Relaxed point defects in Fe3Pt2 (I4/mmm)

Each is one defect in a periodic cell, named by the atoms that it adds and removes. Nearby atoms may have rearranged, and its site needn't be the most stable one. Unless it was free, the lattice is the bulk crystal's, which may come from another functional.

One Fe vacancy (Fe35Pt24, net moment 118.1 μB), relaxed in r2SCAN:
59
Lattice="5.4942 8.2414 0 5.4942 -8.2414 0 -1.3736 4.1207 -9.0339" pbc="T T T"
Fe 4.12 -1.351 -9.021
Fe 1.371 1.374 -8.999
Fe 4.12 1.377 -9.008
Fe 6.877 1.376 -9.009
Fe -1.372 4.118 -9.033
Fe 4.122 4.123 -9.027
Fe 1.375 6.865 -9.01
Fe 4.118 6.862 -9.018
Fe 6.872 6.868 -8.999
Fe 4.118 9.596 -9.031
Pt 5.482 -2.76 -7.171
Pt -0.013 2.761 -7.169
Pt 8.257 2.761 -7.171
Pt 8.257 5.48 -7.167
Pt 2.751 0.004 -7.09
Pt 5.493 0.004 -7.099
Pt 2.749 2.754 -7.113
Pt 5.496 2.753 -7.116
Pt 2.749 5.488 -7.117
Pt 5.495 5.487 -7.116
Pt 2.751 8.238 -7.102
Pt 5.491 8.238 -7.098
Fe 4.123 -1.459 -5.355
Fe 1.29 4.122 -5.356
Fe 6.952 4.119 -5.356
Fe 4.121 9.7 -5.357
Fe 6.839 -1.405 -5.34
Fe 1.344 1.407 -5.338
Fe 4.124 1.378 -5.313
Fe 6.9 1.406 -5.34
Fe 4.122 4.121 -5.312
Fe 6.897 6.833 -5.338
Fe 4.121 6.864 -5.317
Fe 5.462 -5.46 -3.695
Fe 2.78 -2.781 -3.697
Fe 5.462 -2.781 -3.696
Fe 2.751 -0.018 -3.695
Fe 5.491 -0.019 -3.693
Fe 8.247 0.018 -3.694
Fe 2.723 2.763 -3.689
Fe 5.52 2.763 -3.689
Fe 8.275 2.78 -3.696
Fe 2.723 5.48 -3.69
Fe 5.518 5.478 -3.688
Fe 5.489 8.259 -3.697
Pt 4.12 -4.119 -1.876
Pt 6.866 -4.119 -1.865
Pt 1.375 -1.375 -1.895
Pt 4.121 -1.377 -1.876
Pt 6.868 -1.375 -1.892
Pt 1.375 1.375 -1.895
Pt 4.121 1.375 -1.907
Pt 6.868 1.375 -1.892
Pt 9.615 1.377 -1.877
Pt 4.12 4.12 -1.89
Pt 6.873 4.119 -1.865
Pt 4.12 6.866 -1.908
Fe 2.765 0.003 -0.004
Fe 8.224 -0.003 -0.003

One Pt vacancy (Fe36Pt23, net moment 120.8 μB), relaxed in r2SCAN:
59
Lattice="5.4942 8.2414 0 5.4942 -8.2414 0 -1.3736 4.1207 -9.0339" pbc="T T T"
Fe 1.385 4.144 -9.029
Fe 4.126 4.143 -9.024
Fe 1.417 6.847 -9.031
Pt 2.746 -0.005 -7.362
Pt 5.492 -0.005 -7.177
Pt 2.747 2.744 -7.156
Pt 8.242 5.492 -7.175
Pt 5.49 8.246 -7.188
Pt 5.49 -2.75 -7.14
Pt -0.003 2.75 -7.146
Pt 5.494 2.747 -7.117
Pt 8.243 2.753 -7.123
Pt 2.747 5.492 -7.101
Pt 5.496 5.495 -7.122
Pt 2.748 8.246 -7.124
Fe 4.078 -1.369 -5.374
Fe 1.396 1.333 -5.383
Fe 4.08 1.317 -5.376
Fe 6.911 6.907 -5.391
Fe 4.121 -4.096 -5.317
Fe 6.835 -1.38 -5.347
Fe 6.858 1.368 -5.344
Fe 1.343 4.089 -5.333
Fe 4.117 4.103 -5.329
Fe 6.902 4.145 -5.33
Fe 4.146 6.893 -5.336
Fe 4.147 9.652 -5.335
Fe 2.752 -0.053 -3.687
Fe 5.488 -0.048 -3.704
Fe 8.241 0.04 -3.713
Fe 2.703 2.728 -3.703
Fe 5.505 2.739 -3.711
Fe 2.724 5.498 -3.709
Fe 5.548 5.519 -3.708
Fe 5.51 8.305 -3.702
Fe 5.431 -5.406 -3.582
Fe 2.833 -2.806 -3.582
Fe 5.448 -2.805 -3.579
Fe 8.287 2.819 -3.597
Pt 1.385 -1.373 -1.898
Pt 6.873 -1.371 -1.901
Pt 1.37 1.382 -1.899
Pt 4.121 1.377 -1.928
Pt 6.869 1.378 -1.915
Pt 9.61 1.399 -1.869
Pt 4.125 4.125 -1.938
Pt 6.886 4.123 -1.859
Pt 4.127 6.871 -1.94
Pt 6.86 -4.115 -1.842
Pt 4.132 -1.389 -1.842
Fe 5.521 -5.531 -0.056
Fe 2.72 -2.711 -0.051
Fe 8.2 2.706 -0.052
Fe 5.534 -2.706 -0.041
Fe 8.277 -2.721 0
Fe 8.236 -0.012 -0.003
Fe 5.463 2.723 -0.002
Fe 5.456 5.516 -0.01
Fe 5.488 8.228 -0.011
